Relaxed structures: CrRu3

Films of CrRu3 with (0001) faces were cut to different thicknesses. Each has the bulk's composition, and bare surfaces. The in-plane lattice was held at the bulk's, and all atoms relaxed.

CrRu3 (P63/mmc), relaxed in PBEsol (Quantum ESPRESSO):
{"group": "P6_3/mmc", "cell": {"a": 5.323, "c": 4.188}, "sites": [["Cr", "2c", "1/3", "2/3", 0.25], ["Ru", "6h", 0.1697, 0.3395, 0.75]]}

The (0001) surface of CrRu3 (P63/mmc), 4.2 Å film, relaxed in PBEsol (Quantum ESPRESSO):
8
Lattice="5.3227 0 0 -2.6613 4.6096 0 0 0 15.0947" pbc="T T F"
Ru 1.356 0.783 6.569
Ru 3.966 0.783 6.569
Ru 2.661 3.043 6.569
Cr 0 3.073 6.654
Cr 2.661 1.537 8.441
Ru 0 1.566 8.526
Ru -1.305 3.826 8.526
Ru 1.305 3.826 8.526

The (0001) surface of CrRu3 (P63/mmc), 4.2 Å film, relaxed in r2SCAN (VASP):
8
Lattice="5.3565 0 0 -2.6783 4.6389 0 0 0 15.0947" pbc="T T F"
Ru 1.366 0.789 6.563
Ru 3.991 0.789 6.563
Ru 2.678 3.062 6.563
Cr 0 3.093 6.657
Cr 2.678 1.546 8.437
Ru 0 1.577 8.531
Ru -1.312 3.85 8.531
Ru 1.312 3.85 8.531

The (0001) surface of CrRu3 (P63/mmc), 6.3 Å film, spin-polarized, relaxed in PBEsol (Quantum ESPRESSO):
12
Lattice="5.3227 0 0 -2.6613 4.6096 0 0 0 17.1895" pbc="T T F"
Ru 1.345 0.776 6.566
Ru 3.978 0.776 6.566
Cr 0 3.073 6.624
Ru 2.661 3.057 6.566
Cr 2.661 1.537 8.595
Ru 0 1.562 8.595
Ru -1.308 3.828 8.595
Ru 1.308 3.828 8.595
Ru 1.345 0.776 10.624
Ru 3.978 0.776 10.624
Cr 0 3.073 10.565
Ru 2.661 3.057 10.624

The (0001) surface of CrRu3 (P63/mmc), 6.3 Å film, spin-polarized, relaxed in r2SCAN (VASP) (doubtful):
12
Lattice="5.3565 0 0 -2.6783 4.6389 0 0 0 17.1895" pbc="T T F"
Cr 0 3.093 6.441
Ru 1.354 0.782 6.548
Ru 4.002 0.782 6.548
Ru 2.678 3.075 6.548
Cr 2.678 1.546 8.595
Ru 0 1.571 8.595
Ru -1.318 3.853 8.595
Ru 1.318 3.853 8.595
Ru 1.354 0.782 10.642
Ru 4.002 0.782 10.642
Ru 2.678 3.075 10.642
Cr 0 3.093 10.748

The (0001) surface of CrRu3 (P63/mmc), 8.4 Å film, relaxed in PBEsol (Quantum ESPRESSO):
16
Lattice="5.3227 0 0 -2.6613 4.6096 0 0 0 19.2842" pbc="T T F"
Ru 1.351 0.78 6.552
Ru 3.971 0.78 6.552
Ru 2.661 3.049 6.552
Cr 0 3.073 6.661
Cr 2.661 1.537 8.479
Ru 0 1.575 8.575
Ru -1.297 3.822 8.575
Ru 1.297 3.822 8.575
Ru 1.364 0.788 10.709
Ru 3.958 0.788 10.709
Ru 2.661 3.034 10.709
Cr 0 3.073 10.805
Cr 2.661 1.537 12.623
Ru 0 1.56 12.733
Ru -1.31 3.829 12.733
Ru 1.31 3.829 12.733

The (0001) surface of CrRu3 (P63/mmc), 8.4 Å film, relaxed in r2SCAN (VASP):
16
Lattice="5.3565 0 0 -2.6783 4.6389 0 0 0 19.2842" pbc="T T F"
Ru 1.36 0.785 6.535
Ru 3.997 0.785 6.535
Ru 2.678 3.069 6.535
Cr 0 3.093 6.654
Cr 2.678 1.546 8.461
Ru 0 1.589 8.567
Ru -1.302 3.845 8.567
Ru 1.302 3.845 8.567
Ru 1.376 0.794 10.718
Ru 3.981 0.794 10.718
Ru 2.678 3.05 10.718
Cr 0 3.093 10.823
Cr 2.678 1.546 12.631
Ru 0 1.57 12.75
Ru -1.318 3.854 12.75
Ru 1.318 3.854 12.75
